Relaxed structures from a DFT study of cyclo[CH(SiI)CHCHCHCH] adsorbed on Si-terminated CoSi2(111)

They can include metastable forms and reference structures, such as a clean host or a free molecule. Learned potentials proposed many of the starting structures, and made any amorphous part.

A slab (C5Co36H5ISi73), relaxed in rev-vdW-DF2 with the first 54 atoms held:
120
Lattice="11.3475 0 0 -5.6737 9.8272 0 0 0 27.5" pbc="T T F"
Si 0 2.184 6
Si 3.783 2.184 6
Si 7.565 2.184 6
Si -1.891 5.46 6
Si 1.891 5.46 6
Si 5.674 5.46 6
Si -3.782 8.735 6
Si 0 8.735 6
Si 3.783 8.735 6
Co 1.891 1.092 6.772
Co 5.674 1.092 6.772
Co 9.456 1.092 6.772
Co 0 4.368 6.772
Co 3.783 4.368 6.772
Co 7.565 4.368 6.772
Co -1.891 7.643 6.772
Co 1.891 7.643 6.772
Co 5.674 7.643 6.772
Si 0 0 7.544
Si 3.783 0 7.544
Si 7.565 0 7.544
Si -1.891 3.276 7.544
Si 1.891 3.276 7.544
Si 5.674 3.276 7.544
Si -3.783 6.552 7.544
Si 0 6.552 7.544
Si 3.783 6.552 7.544
Si 1.891 1.092 9.088
Si 5.674 1.092 9.088
Si 9.456 1.092 9.088
Si 0 4.368 9.088
Si 3.783 4.368 9.088
Si 7.565 4.368 9.088
Si -1.891 7.643 9.088
Si 1.891 7.643 9.088
Si 5.674 7.643 9.088
Co 0 0 9.861
Co 3.783 0 9.861
Co 7.565 0 9.861
Co -1.891 3.276 9.861
Co 1.891 3.276 9.861
Co 5.674 3.276 9.861
Co -3.783 6.552 9.861
Co 0 6.552 9.861
Co 3.783 6.552 9.861
Si 0 2.184 10.633
Si 3.783 2.184 10.633
Si 7.565 2.184 10.633
Si -1.891 5.46 10.633
Si 1.891 5.46 10.633
Si 5.674 5.46 10.633
Si -3.782 8.735 10.633
Si 0 8.735 10.633
Si 3.783 8.735 10.633
Si -1.862 3.248 12.176
Si 1.919 3.245 12.198
Si 5.691 3.239 12.173
Si -3.76 6.542 12.18
Si 3.789 6.527 12.184
Si 0.028 6.552 12.195
Si -5.652 9.81 12.191
Si -1.86 9.812 12.198
Si 1.917 9.807 12.177
Co 1.901 5.428 12.93
Co 5.675 5.439 12.929
Co -1.859 5.453 12.943
Co -3.764 8.721 12.942
Co 3.804 8.706 12.932
Co 0.025 2.164 12.956
Co 3.81 2.161 12.962
Co 7.585 2.151 12.959
Co 0.029 8.74 12.968
Si 7.576 4.355 13.561
Si 1.915 1.08 13.725
Si 9.474 1.069 13.69
Si 0.009 4.346 13.72
Si 3.789 4.351 13.708
Si -1.868 7.64 13.706
Si 1.908 7.618 13.69
Si 5.696 7.623 13.688
Si 5.696 1.094 13.773
Si 1.875 5.417 15.24
Si 5.642 5.449 15.242
Si -3.761 8.741 15.25
Si 3.825 8.691 15.222
Si 7.583 2.143 15.297
Si 0.019 2.162 15.285
Si 3.811 2.184 15.287
Si -1.852 5.453 15.273
Si 0.036 8.791 15.296
Co 7.565 4.373 15.761
Co 1.924 1.085 16.039
Co 9.492 1.052 15.972
Co -0.026 4.328 16.041
Co 3.769 4.354 16.016
Co 1.899 7.597 15.975
Co 5.692 7.625 16.004
Co -1.851 7.657 16.011
Co 5.671 1.171 16.17
Si -3.755 6.538 16.55
Si 1.879 3.286 16.704
Si 0.014 6.52 16.67
Si 3.782 6.539 16.663
Si 2.026 9.697 16.712
Si -5.653 9.806 16.673
Si -1.891 9.816 16.706
Si 9.352 3.25 16.778
Si 5.704 3.429 16.84
Si 6.533 1.111 18.243
C 8.699 3.325 18.69
C 6.305 3.793 18.746
C 7.326 2.666 19.017
C 7.099 5.02 19.042
C 8.43 4.747 19.052
H 9.532 2.864 19.245
H -2.126 5.483 19.206
H 6.65 5.993 19.249
H 5.377 3.704 19.333
H 7.345 2.472 20.107
I -0.309 9.783 20.124

A slab (C5Co36H5ISi73), relaxed in rev-vdW-DF2 with the first 54 atoms held:
120
Lattice="11.3475 0 0 -5.6737 9.8272 0 0 0 27.5" pbc="T T F"
Si 0 2.184 6
Si 3.783 2.184 6
Si 7.565 2.184 6
Si -1.891 5.46 6
Si 1.891 5.46 6
Si 5.674 5.46 6
Si -3.782 8.735 6
Si 0 8.735 6
Si 3.783 8.735 6
Co 1.891 1.092 6.772
Co 5.674 1.092 6.772
Co 9.456 1.092 6.772
Co 0 4.368 6.772
Co 3.783 4.368 6.772
Co 7.565 4.368 6.772
Co -1.891 7.643 6.772
Co 1.891 7.643 6.772
Co 5.674 7.643 6.772
Si 0 0 7.544
Si 3.783 0 7.544
Si 7.565 0 7.544
Si -1.891 3.276 7.544
Si 1.891 3.276 7.544
Si 5.674 3.276 7.544
Si -3.783 6.552 7.544
Si 0 6.552 7.544
Si 3.783 6.552 7.544
Si 1.891 1.092 9.088
Si 5.674 1.092 9.088
Si 9.456 1.092 9.088
Si 0 4.368 9.088
Si 3.783 4.368 9.088
Si 7.565 4.368 9.088
Si -1.891 7.643 9.088
Si 1.891 7.643 9.088
Si 5.674 7.643 9.088
Co 0 0 9.861
Co 3.783 0 9.861
Co 7.565 0 9.861
Co -1.891 3.276 9.861
Co 1.891 3.276 9.861
Co 5.674 3.276 9.861
Co -3.783 6.552 9.861
Co 0 6.552 9.861
Co 3.783 6.552 9.861
Si 0 2.184 10.633
Si 3.783 2.184 10.633
Si 7.565 2.184 10.633
Si -1.891 5.46 10.633
Si 1.891 5.46 10.633
Si 5.674 5.46 10.633
Si -3.782 8.735 10.633
Si 0 8.735 10.633
Si 3.783 8.735 10.633
Si 7.585 0.026 12.183
Si 1.927 3.25 12.186
Si -1.878 3.269 12.184
Si 5.713 3.258 12.186
Si -3.761 6.529 12.19
Si 0.006 6.536 12.196
Si 3.809 6.509 12.19
Si -5.654 9.817 12.179
Si -1.85 9.818 12.187
Co 0.026 2.175 12.928
Co 3.823 2.165 12.944
Co 1.898 5.423 12.922
Co -3.76 8.735 12.906
Co 0.035 8.737 12.944
Co 3.799 8.71 12.905
Co 7.59 2.211 13.031
Co -1.89 5.446 12.971
Co 5.707 5.428 12.976
Si 1.915 1.095 13.695
Si 9.478 1.075 13.658
Si -0.004 4.344 13.72
Si 3.797 4.348 13.697
Si -1.869 7.646 13.691
Si 1.909 7.614 13.658
Si 5.699 7.629 13.664
Si 5.706 1.091 13.758
Si 7.58 4.375 13.834
Si 0.015 2.149 15.238
Si 1.857 5.383 15.228
Si 3.804 8.671 15.182
Si -3.765 8.785 15.177
Si 3.802 2.16 15.258
Si -1.885 5.448 15.288
Si 5.685 5.422 15.302
Si 0.048 8.763 15.261
Si 7.566 2.256 15.378
Co 9.467 1.021 15.914
Co 1.897 7.553 15.941
Co 1.911 1.092 16.017
Co -0.059 4.303 16.042
Co 3.764 4.34 15.99
Co 5.674 7.649 15.959
Co -1.842 7.674 15.986
Co 5.678 1.107 16.133
Co 7.591 4.521 16.295
Si 0.009 6.513 16.649
Si 3.787 6.533 16.629
Si -3.758 6.762 16.554
Si -5.662 9.813 16.633
Si 1.868 3.272 16.693
Si 2.026 9.651 16.662
Si -1.91 9.818 16.688
Si 9.448 3.101 16.83
Si 5.566 3.274 16.835
Si 6.515 0.957 18.234
C 8.344 4.598 18.408
C 6.967 4.834 18.409
H -2.246 5.383 18.476
H 6.501 5.813 18.548
C 8.675 3.154 18.638
C 6.206 3.577 18.66
C 7.291 2.524 19.016
H 9.44 2.97 19.407
H 5.388 3.648 19.393
H 7.301 2.358 20.106
I -0.336 9.599 20.088

A slab (C5Co36H5ISi73), relaxed in rev-vdW-DF2 with the first 54 atoms held:
120
Lattice="11.3475 0 0 -5.6737 9.8272 0 0 0 27.5" pbc="T T F"
Si 0 2.184 6
Si 3.783 2.184 6
Si 7.565 2.184 6
Si -1.891 5.46 6
Si 1.891 5.46 6
Si 5.674 5.46 6
Si -3.782 8.735 6
Si 0 8.735 6
Si 3.783 8.735 6
Co 1.891 1.092 6.772
Co 5.674 1.092 6.772
Co 9.456 1.092 6.772
Co 0 4.368 6.772
Co 3.783 4.368 6.772
Co 7.565 4.368 6.772
Co -1.891 7.643 6.772
Co 1.891 7.643 6.772
Co 5.674 7.643 6.772
Si 0 0 7.544
Si 3.783 0 7.544
Si 7.565 0 7.544
Si -1.891 3.276 7.544
Si 1.891 3.276 7.544
Si 5.674 3.276 7.544
Si -3.783 6.552 7.544
Si 0 6.552 7.544
Si 3.783 6.552 7.544
Si 1.891 1.092 9.088
Si 5.674 1.092 9.088
Si 9.456 1.092 9.088
Si 0 4.368 9.088
Si 3.783 4.368 9.088
Si 7.565 4.368 9.088
Si -1.891 7.643 9.088
Si 1.891 7.643 9.088
Si 5.674 7.643 9.088
Co 0 0 9.861
Co 3.783 0 9.861
Co 7.565 0 9.861
Co -1.891 3.276 9.861
Co 1.891 3.276 9.861
Co 5.674 3.276 9.861
Co -3.783 6.552 9.861
Co 0 6.552 9.861
Co 3.783 6.552 9.861
Si 0 2.184 10.633
Si 3.783 2.184 10.633
Si 7.565 2.184 10.633
Si -1.891 5.46 10.633
Si 1.891 5.46 10.633
Si 5.674 5.46 10.633
Si -3.782 8.735 10.633
Si 0 8.735 10.633
Si 3.783 8.735 10.633
Si 0.031 0.005 12.184
Si 7.578 0.005 12.173
Si 1.934 3.25 12.195
Si -1.876 3.266 12.197
Si 5.699 3.258 12.198
Si -3.755 6.539 12.189
Si 0.012 6.539 12.174
Si 3.816 6.539 12.18
Si -1.869 9.817 12.176
Co 0.021 2.191 12.929
Co 1.917 5.434 12.94
Co 5.698 5.452 12.943
Co -3.768 8.729 12.934
Co 3.813 8.746 12.929
Co 3.821 2.157 12.971
Co 7.579 2.173 12.961
Co -1.873 5.447 12.959
Co 0.007 8.735 12.958
Si 1.911 7.639 13.551
Si 1.901 1.089 13.689
Si 9.477 1.096 13.707
Si 3.805 4.348 13.707
Si 0.016 4.37 13.718
Si 7.58 4.354 13.726
Si -1.881 7.64 13.692
Si 5.685 7.635 13.69
Si 5.704 1.073 13.773
Si 0.012 2.221 15.241
Si -3.802 8.72 15.224
Si 3.833 8.771 15.243
Si 3.852 2.127 15.298
Si 7.591 2.16 15.287
Si 1.909 5.429 15.271
Si 5.707 5.441 15.251
Si -1.877 5.455 15.288
Si -0.007 8.744 15.296
Co 1.929 7.643 15.749
Co 1.885 1.109 15.975
Co 9.49 1.114 16.014
Co 3.811 4.329 16.013
Co 7.58 4.345 16.039
Co 0.017 4.413 16.04
Co -1.907 7.631 15.974
Co 5.685 7.639 16.006
Co 5.782 1.058 16.171
Si 3.782 6.543 16.55
Si 0.018 0.008 16.662
Si -1.852 3.285 16.703
Si 1.887 3.279 16.672
Si 5.692 3.282 16.704
Si 7.562 6.546 16.67
Si -2.041 9.773 16.715
Si 0.059 6.657 16.777
Si 2.038 9.725 16.836
Si 5.289 0.341 18.244
C 0.459 7.186 18.689
C 2.057 9.03 18.744
C 1.827 6.712 19.046
C 2.727 7.73 19.038
C 0.57 8.706 19.017
H 2.071 5.658 19.201
H -0.354 6.693 19.245
H 3.794 7.636 19.245
H 8.116 0.052 19.33
I 4.875 1.928 20.127
H 0.393 8.785 20.107

A slab (C5Co36H5ISi73), relaxed in rev-vdW-DF2 with the first 54 atoms held:
120
Lattice="11.3475 0 0 -5.6737 9.8272 0 0 0 27.5" pbc="T T F"
Si 0 2.184 6
Si 3.783 2.184 6
Si 7.565 2.184 6
Si -1.891 5.46 6
Si 1.891 5.46 6
Si 5.674 5.46 6
Si -3.782 8.735 6
Si 0 8.735 6
Si 3.783 8.735 6
Co 1.891 1.092 6.772
Co 5.674 1.092 6.772
Co 9.456 1.092 6.772
Co 0 4.368 6.772
Co 3.783 4.368 6.772
Co 7.565 4.368 6.772
Co -1.891 7.643 6.772
Co 1.891 7.643 6.772
Co 5.674 7.643 6.772
Si 0 0 7.544
Si 3.783 0 7.544
Si 7.565 0 7.544
Si -1.891 3.276 7.544
Si 1.891 3.276 7.544
Si 5.674 3.276 7.544
Si -3.783 6.552 7.544
Si 0 6.552 7.544
Si 3.783 6.552 7.544
Si 1.891 1.092 9.088
Si 5.674 1.092 9.088
Si 9.456 1.092 9.088
Si 0 4.368 9.088
Si 3.783 4.368 9.088
Si 7.565 4.368 9.088
Si -1.891 7.643 9.088
Si 1.891 7.643 9.088
Si 5.674 7.643 9.088
Co 0 0 9.861
Co 3.783 0 9.861
Co 7.565 0 9.861
Co -1.891 3.276 9.861
Co 1.891 3.276 9.861
Co 5.674 3.276 9.861
Co -3.783 6.552 9.861
Co 0 6.552 9.861
Co 3.783 6.552 9.861
Si 0 2.184 10.633
Si 3.783 2.184 10.633
Si 7.565 2.184 10.633
Si -1.891 5.46 10.633
Si 1.891 5.46 10.633
Si 5.674 5.46 10.633
Si -3.782 8.735 10.633
Si 0 8.735 10.633
Si 3.783 8.735 10.633
Si -1.868 3.26 12.186
Si 1.924 3.26 12.191
Si 5.695 3.278 12.183
Si -3.768 6.534 12.195
Si 0.035 6.532 12.185
Si 3.818 6.532 12.185
Si -5.65 9.804 12.188
Si -1.877 9.824 12.195
Si 1.921 9.805 12.19
Co 0.021 2.168 12.922
Co 7.588 2.167 12.93
Co -1.858 5.445 12.924
Co 1.924 5.439 12.939
Co -3.768 8.723 12.945
Co 0.014 8.718 12.921
Co 3.807 2.184 12.955
Co 5.694 5.452 12.991
Co 3.813 8.714 12.961
Si 1.911 1.088 13.712
Si 5.693 1.082 13.686
Si 9.477 1.078 13.698
Si 0.024 4.353 13.702
Si 7.585 4.357 13.693
Si -1.881 7.628 13.699
Si 1.908 7.629 13.672
Si 3.805 4.365 13.758
Si 5.694 7.63 13.761
Si 0.01 2.199 15.211
Si 7.604 2.158 15.227
Si -1.861 5.437 15.225
Si 1.889 5.447 15.247
Si -0.012 8.73 15.224
Si 3.809 2.213 15.277
Si 5.652 5.472 15.334
Si -3.771 8.735 15.253
Si 3.801 8.708 15.279
Co 1.908 1.093 16.019
Co 5.687 1.082 15.979
Co 9.479 1.083 16.01
Co 7.581 4.347 15.98
Co 0.015 4.361 16.021
Co -1.894 7.631 16.012
Co 1.864 7.638 15.95
Co 3.734 4.389 16.146
Co 5.716 7.691 16.151
Si -3.729 6.495 16.639
Si 1.89 9.819 16.637
Si 0.02 0.062 16.65
Si 1.846 3.248 16.702
Si -1.881 3.275 16.673
Si -0.01 6.552 16.679
Si -1.875 9.821 16.659
Si 5.79 3.195 16.764
Si 3.693 6.59 16.757
Si 4.328 4.188 18.294
C 5.47 7.956 18.265
C 4.266 7.028 18.549
H 5.309 8.963 18.702
C 6.639 7.276 18.878
H -3.734 7.758 18.981
H 3.456 7.516 19.11
C 4.841 5.79 19.282
C 6.303 6.07 19.416
H 7.004 5.376 19.883
I 3.344 2.629 19.994
H 4.381 5.637 20.275

A slab (C5Co36H5ISi73), relaxed in rev-vdW-DF2 with the first 54 atoms held:
120
Lattice="11.3475 0 0 -5.6737 9.8272 0 0 0 27.5" pbc="T T F"
Si 0 2.184 6
Si 3.783 2.184 6
Si 7.565 2.184 6
Si -1.891 5.46 6
Si 1.891 5.46 6
Si 5.674 5.46 6
Si -3.782 8.735 6
Si 0 8.735 6
Si 3.783 8.735 6
Co 1.891 1.092 6.772
Co 5.674 1.092 6.772
Co 9.456 1.092 6.772
Co 0 4.368 6.772
Co 3.783 4.368 6.772
Co 7.565 4.368 6.772
Co -1.891 7.643 6.772
Co 1.891 7.643 6.772
Co 5.674 7.643 6.772
Si 0 0 7.544
Si 3.783 0 7.544
Si 7.565 0 7.544
Si -1.891 3.276 7.544
Si 1.891 3.276 7.544
Si 5.674 3.276 7.544
Si -3.783 6.552 7.544
Si 0 6.552 7.544
Si 3.783 6.552 7.544
Si 1.891 1.092 9.088
Si 5.674 1.092 9.088
Si 9.456 1.092 9.088
Si 0 4.368 9.088
Si 3.783 4.368 9.088
Si 7.565 4.368 9.088
Si -1.891 7.643 9.088
Si 1.891 7.643 9.088
Si 5.674 7.643 9.088
Co 0 0 9.861
Co 3.783 0 9.861
Co 7.565 0 9.861
Co -1.891 3.276 9.861
Co 1.891 3.276 9.861
Co 5.674 3.276 9.861
Co -3.783 6.552 9.861
Co 0 6.552 9.861
Co 3.783 6.552 9.861
Si 0 2.184 10.633
Si 3.783 2.184 10.633
Si 7.565 2.184 10.633
Si -1.891 5.46 10.633
Si 1.891 5.46 10.633
Si 5.674 5.46 10.633
Si -3.782 8.735 10.633
Si 0 8.735 10.633
Si 3.783 8.735 10.633
Si -1.871 3.261 12.178
Si 1.92 3.267 12.189
Si 5.707 3.265 12.184
Si -3.754 6.533 12.19
Si 0.024 6.529 12.195
Si 3.813 6.537 12.192
Si -5.654 9.817 12.187
Si -1.861 9.817 12.189
Si 1.918 9.822 12.185
Co 0.029 2.178 12.934
Co 3.808 2.181 12.944
Co 1.923 5.447 12.937
Co 5.702 5.446 12.941
Co -3.761 8.728 12.931
Co 0.026 8.717 12.941
Co 3.803 8.722 12.941
Co 7.59 2.178 12.966
Co -1.87 5.438 12.957
Si 1.914 1.086 13.696
Si 5.692 1.081 13.686
Si 9.475 1.086 13.69
Si 0.027 4.359 13.703
Si 3.809 4.36 13.722
Si 7.58 4.354 13.744
Si -1.873 7.628 13.698
Si 1.914 7.634 13.711
Si 5.693 7.633 13.707
Si 0.031 2.171 15.232
Si 1.933 5.458 15.25
Si 5.683 5.476 15.244
Si -3.779 8.736 15.226
Si 3.796 2.197 15.255
Si 7.583 2.21 15.293
Si -1.894 5.409 15.28
Si 0.036 8.71 15.254
Si 3.814 8.728 15.255
Co 5.651 1.057 15.936
Co 1.902 1.104 16.009
Co 9.48 1.087 15.972
Co 0.027 4.359 15.999
Co 3.833 4.367 16.042
Co -1.871 7.612 15.994
Co 5.695 7.642 16.025
Co 1.924 7.653 16.024
Co 7.514 4.409 16.119
Si -1.936 9.78 16.588
Si 0.005 0.007 16.673
Si 7.579 0.019 16.738
Si 1.913 3.293 16.674
Si 0.033 6.542 16.651
Si -3.774 6.604 16.69
Si 3.788 6.553 16.705
Si -1.772 3.209 16.793
Si 5.657 3.205 16.768
Si 7.982 4.122 18.276
C 6.632 0.643 18.382
C 5.957 2.084 18.398
H 0.201 9.679 18.534
H 4.964 1.978 18.868
C 6.884 2.932 19.323
C 7.599 0.696 19.521
H 2.479 9.64 19.845
I -2.417 5.768 19.914
C 7.716 1.923 20.049
H 6.299 3.593 19.988
H 8.361 2.192 20.887
